Relaxed structures from a DFT study of gaseous Ru(acac)(CO)2; name: (acetylacetonato)dicarbonylruthenium

They can include metastable forms and fragments. An ion may have rearranged or come apart. Learned potentials proposed many of the starting structures.

The neutral form of Ru(acac)(CO)2 (7 C, 7 H, 4 O and 1 Ru atoms, doublet), relaxed in ωB97X-D3(BJ):
19
pbc="F F F"
Ru -1.912 -0.163 -0.749
C 2.116 -1.839 -0.852
C 0.991 -0.917 -0.446
O -0.125 -1.159 -1.01
C 1.236 0.106 0.486
C 0.279 1.027 0.945
C 0.682 2.08 1.948
O -0.944 1.07 0.59
H 2.257 -1.773 -1.942
H 1.828 -2.876 -0.623
H 3.06 -1.6 -0.345
H 2.247 0.192 0.883
H 0.049 1.983 2.844
H 0.487 3.075 1.519
H 1.739 2.006 2.236
C -2.748 -1.308 -1.974
O -3.239 -2.019 -2.726
C -3.516 0.767 -0.481
O -4.486 1.348 -0.303

The cation of Ru(acac)(CO)2 (7 C, 7 H, 4 O and 1 Ru atoms, charge +1, singlet), relaxed in ωB97X-D3(BJ):
19
pbc="F F F"
Ru -1.378 0.346 -1.567
C 2.199 -1.876 -0.937
C 1.087 -0.914 -0.662
O 0.254 -0.741 -1.63
C 0.993 -0.234 0.563
C 0.088 0.786 0.864
C 0.18 1.541 2.157
O -0.88 1.207 0.104
H 2.767 -1.523 -1.813
H 1.771 -2.856 -1.201
H 2.874 -1.984 -0.081
H 1.743 -0.464 1.319
H -0.758 1.412 2.718
H 0.287 2.615 1.941
H 1.025 1.204 2.768
C -2.514 -0.868 -0.774
O -3.168 -1.618 -0.234
C -2.865 1.609 -1.732
O -3.705 2.358 -1.802

The anion of Ru(acac)(CO)2 (7 C, 7 H, 4 O and 1 Ru atoms, charge -1, singlet), relaxed in ωB97X-D3(BJ):
19
pbc="F F F"
Ru -1.972 -0.183 -0.753
C 2.139 -1.851 -0.828
C 1 -0.923 -0.436
O -0.106 -1.175 -0.983
C 1.261 0.117 0.482
C 0.295 1.045 0.93
C 0.721 2.118 1.919
O -0.916 1.083 0.588
H 2.276 -1.807 -1.92
H 1.86 -2.885 -0.573
H 3.087 -1.596 -0.332
H 2.277 0.211 0.871
H 0.102 2.034 2.826
H 0.524 3.108 1.478
H 1.784 2.047 2.195
C -2.835 -1.28 -1.902
O -3.393 -1.991 -2.646
C -3.544 0.683 -0.531
O -4.56 1.244 -0.384
